Trigonal Hf10Si6C from first principles

Hf10Si6C was derived from Nb10Si6C (P-31m; itself a constructed crystal) by replacing Nb by Mo, then replacing Mo by Hf.

Method
The geometry is from r2SCAN (VASP, 520 eV cutoff) under symmetry constraints. Single-point runs followed with SG4 (VASP) and AM05 (VASP). Values from the machine-learned potential PET-MAD-S 1.6 follow a separate relaxation.

Computing times, on virtual CPUs of a shared Intel Xeon server
Method | k-points | One run
r2SCAN (VASP) | 5×5×6 | not given
r2SCAN (GPAW) | 5×5×6 | 4.8 min on 8 CPUs
SG4 (VASP) | 5×5×6 | not given
AM05 (VASP) | 5×5×6 | not given
PET-MAD-S 1.6 | n/a | under 1 s on 1 CPU
One run is the wall time to compute the 17-atom cell from scratch, at fixed geometry with those k-points, plus any analysis of its bands, orbitals and charges, which differs between methods.

The formation energy's elemental references include diamond-cubic C. SG4 is a GGA for solids, built on the semiclassical atom's expansion to fourth order. The density of states is a broadened average over interpolated bands, and can be 20% or more from the value at the Fermi level itself.

Structure
data_Hf10Si6C
_symmetry_space_group_name_H-M 'P-31m'
_symmetry_Int_Tables_number 162
_cell_length_a 7.833
_cell_length_b 7.833
_cell_length_c 5.511
_cell_angle_alpha 90
_cell_angle_beta 90
_cell_angle_gamma 120
loop_
_atom_site_label
_atom_site_fract_x
_atom_site_fract_y
_atom_site_fract_z
C1 0 0 0
Si1 0 0.6014 0.2507
Hf1 0.3333 0.6667 0
Hf2 0.3333 0.6667 0.5
Hf3 0 0.2415 0.2424

Properties
Formation energy (eV/atom): r2SCAN gives −0.873, PET-MAD-S 1.6 gives −0.868
Volume per atom (Å³): r2SCAN gives 17.22, PET-MAD-S 1.6 gives 17.24
Bulk modulus (GPa): PET-MAD-S 1.6 gives 135
Density of states within 0.4 eV of E_F (states/eV per atom): r2SCAN gives 0.46, SG4 gives 0.51, AM05 gives 0.51

It has no band gap in r2SCAN, and the states at the Fermi level are mainly Hf d.

Stability
At 0 K, PET-MAD-S 1.6 finds no imaginary vibration in a supercell of 34 atoms.